Relaxed surfaces of Fe19Si12O48 (P-1)

Miller indices refer to the conventional cell with roughly a = 7.7 Å, b = 11.4 Å, c = 11.5 Å, alpha = 68.2°, beta = 74.6°, gamma = 81.7°. A slab's termination, or an adsorbate's site, needn't be the most stable one. Unless it was free, the lattice is the bulk crystal's, which may come from another functional.

A (1-10) slab (38 Fe, 96 O and 24 Si atoms, net moment 4 μB), relaxed in r2SCAN+U with the first 48 atoms held:
158
Lattice="11.3326 0 0 5.1832 13.1306 0 0 0 25.6176" pbc="T T F"
O 13.719 10.772 5.866
O 11.63 3.936 6.01
O 4.801 6.358 5.995
Fe 12.814 9.016 5.999
O 6.819 2.26 6.109
O 9.703 8.26 6.104
O 7.623 12.634 6.094
O 14.351 8.21 6.77
O 11.499 10.204 6.893
Si 3.587 6.715 6.99
O 4.434 1.319 7.148
O 0.606 1.447 7.129
O 9.497 2.594 7.115
Si 11.111 2.826 7.057
O 2.362 5.643 7.121
O 7.436 7.006 7.145
Si 9.054 7.199 7.134
Si 12.777 11.27 7.103
Si 6.979 11.609 7.141
Si 5.613 2.434 7.151
O 9.806 5.776 7.224
O 7.716 10.16 7.224
O 5.357 11.495 7.185
O 12.22 12.777 7.16
Fe 2.532 1.015 7.26
Fe 8.039 1.386 7.271
O 5.023 3.933 7.274
Fe 11.776 5.36 7.258
Fe 6.017 5.706 7.278
Fe 9.659 9.797 7.285
Fe 15.3 10.1 7.252
O 11.336 3.799 8.444
O 4.44 6.421 8.435
O 13.705 10.864 8.391
Fe 3.478 4.355 8.49
O 9.272 8.197 8.522
O 7.244 12.581 8.539
Fe 5.56 0.015 8.601
O 6.498 1.996 8.553
Fe 9.234 4.322 8.603
Fe 7.129 8.711 8.614
Fe 16.465 13.101 8.597
O 9.037 0.454 8.802
O 2.571 2.4 8.836
O 7.077 4.827 8.84
O 5.028 9.164 8.815
O 9.747 11.098 8.824
O 11.758 6.618 8.873
O 4.131 0.504 9.971
O 11.063 1.484 9.971
O 8.705 2.881 9.963
O 6.615 7.251 9.964
O 6.937 10.385 10.049
O 15.831 11.603 9.961
Fe 13.835 11.904 10.05
O 11.85 11.96 10.008
Si 9.454 1.445 10.073
Si 3.551 1.995 10.097
Fe 12.246 3.143 10.129
O 4.662 3.225 10.131
O 2.263 4.963 10.058
Si 7.415 5.86 10.108
O 9.034 5.991 10.061
Si 12.857 6.418 10.058
Fe 10.271 7.494 10.11
Fe 4.592 7.573 10.122
O 11.344 9.271 10.136
Si 5.313 10.222 10.076
Si 10.75 10.775 10.108
Fe 6.685 3.165 10.179
O 13.957 7.615 10.151
Fe 8.169 11.891 10.192
O 8.916 0.496 11.296
O 6.879 4.908 11.326
O 4.805 9.237 11.28
O 9.663 11.002 11.321
O 2.638 2.319 11.427
O 11.848 6.72 11.354
Fe 12.825 8.788 11.445
Fe 3.502 4.297 11.672
O 13.691 10.765 11.69
O 6.664 2.083 11.795
O 11.523 3.847 11.836
O 4.479 6.364 11.762
O 9.447 8.177 11.79
O 7.413 12.589 11.821
Fe 8.158 1.194 12.925
Fe 9.641 9.921 12.937
Si 5.577 2.309 13.009
Si 11.014 2.862 13.041
O 4.982 3.812 12.981
O 2.369 5.469 12.965
Fe 11.735 5.512 12.994
Fe 6.055 5.59 13.006
Si 8.912 7.226 13.009
Fe 4.081 9.942 12.988
O 11.665 9.859 12.985
Si 12.776 11.09 13.02
Si 6.873 11.64 13.044
O 4.479 1.124 13.11
Fe 2.493 1.181 13.067
O 9.39 2.699 13.068
Si 3.47 6.667 13.058
O 7.293 7.093 13.059
O 14.064 8.121 13.058
O 5.264 11.602 13.146
O 12.196 12.58 13.146
O 11.828 1.482 13.157
O 9.713 5.835 13.155
O 7.621 10.203 13.154
O 4.568 6.466 14.244
O 6.582 1.987 14.291
O 11.299 3.922 14.301
O 9.251 8.26 14.276
O 13.756 10.684 14.282
O 7.29 12.631 14.316
Fe 9.198 4.373 14.502
Fe 7.093 8.763 14.515
Fe 10.767 13.07 14.515
Fe 16.379 13.115 14.52
O 9.083 0.503 14.578
O 7.055 4.887 14.594
Fe 12.85 8.73 14.627
O 9.829 11.09 14.562
O 2.623 2.221 14.725
O 11.889 6.665 14.681
O 4.992 9.286 14.673
Fe 6.669 3.287 15.832
Fe 10.311 7.379 15.837
O 11.305 9.152 15.842
Fe 8.288 11.699 15.847
O 10.97 1.59 15.932
O 8.611 2.924 15.893
Fe 12.36 2.986 15.865
O 6.521 7.309 15.893
Fe 4.552 7.725 15.859
Fe 13.795 12.07 15.856
O 4.107 0.307 15.957
Si 9.349 1.475 15.976
Si 3.55 1.815 16.015
Si 7.274 5.885 15.982
O 8.891 6.08 15.968
O 13.966 7.444 15.999
O 6.83 10.491 16.003
Si 10.715 10.651 15.965
O 15.721 11.638 15.987
O 11.893 11.767 15.967
Si 12.741 6.371 16.126
Si 5.216 10.259 16.06
O 4.83 2.88 16.225
O 1.977 4.875 16.346
O 8.704 0.451 17.024
O 6.626 4.825 17.013
O 9.509 10.823 17.007
Fe 3.516 4.072 17.114
O 11.527 6.729 17.121
O 4.698 9.149 17.107
O 2.608 2.315 17.25
